Relaxed surfaces of Cu2GeSe3 (Imm2)

Miller indices refer to the conventional cell with roughly a = 4.0 Å, b = 11.7 Å, c = 5.5 Å. A slab's termination, or an adsorbate's site, needn't be the most stable one. Unless it was free, the lattice is the bulk crystal's, which may come from another functional.

A (010) slab (4 Cu, 2 Ge and 6 Se atoms), relaxed in RPBE:
12
Lattice="4.0952 0 0 0 5.6677 0 0 0 24.2277" pbc="T T F"
Se 0 1.479 7.039
Cu 2.048 2.528 7.633
Ge 0 0.246 9.092
Se 2.048 4.377 9.139
Cu 2.048 2.888 11.124
Se 0 1.557 11.162
Cu 0 0.054 13.103
Se 2.048 4.391 13.065
Se 0 1.543 15.089
Ge 2.048 3.08 15.136
Cu 0 5.362 16.594
Se 2.048 4.313 17.189

A (010) slab with H added as an adsorbate (8 Cu, 4 Ge, 1 H and 12 Se atoms), relaxed in RPBE with the first 12 atoms held:
25
Lattice="4.0952 5.6677 0 -4.0952 5.6677 0 0 0 24.2277" pbc="T T F"
Se 0 1.479 5.789
Se 0 7.147 5.789
Cu -2.048 8.196 6.383
Cu 2.048 8.196 6.383
Ge 0 0.246 7.842
Ge 0 5.914 7.842
Se -2.048 4.377 7.889
Se 2.048 4.377 7.889
Se 0 1.557 9.912
Cu -2.048 2.888 9.874
Cu 2.048 2.888 9.874
Se 0 7.225 9.912
Se 2.048 4.325 11.834
Se -2.048 4.391 11.813
Cu 0.034 5.708 11.865
Cu 4.062 5.708 11.865
Se -0.015 1.532 13.846
Ge -2.048 3.01 13.849
Se 0.015 7.2 13.846
Ge 2.048 3.317 14.14
Cu 0.056 5.539 15.661
Cu -0.056 11.206 15.661
Se -2.048 4.365 15.846
Se 2.048 5.658 17.001
H 2.048 4.277 17.547

A (010) slab (8 Cu, 4 Ge and 12 Se atoms), relaxed in RPBE with the first 12 atoms held:
24
Lattice="4.0952 5.6677 0 -4.0952 5.6677 0 0 0 24.2277" pbc="T T F"
Se 0 1.479 5.789
Se 0 7.147 5.789
Cu -2.048 8.196 6.383
Cu 2.048 8.196 6.383
Ge 0 0.246 7.842
Ge 0 5.914 7.842
Se -2.048 4.377 7.889
Se 2.048 4.377 7.889
Se 0 1.557 9.912
Cu -2.048 2.888 9.874
Cu 2.048 2.888 9.874
Se 0 7.225 9.912
Se -2.048 4.387 11.826
Se 2.048 4.386 11.825
Cu -0.001 0.046 11.852
Cu 0.001 5.713 11.852
Se 0.004 1.539 13.842
Se -0.004 7.207 13.842
Ge -2.048 3.069 13.894
Ge 2.048 3.079 13.903
Cu -0.002 5.366 15.348
Cu 0.002 11.033 15.348
Se -2.048 4.305 15.947
Se 2.048 4.313 15.953
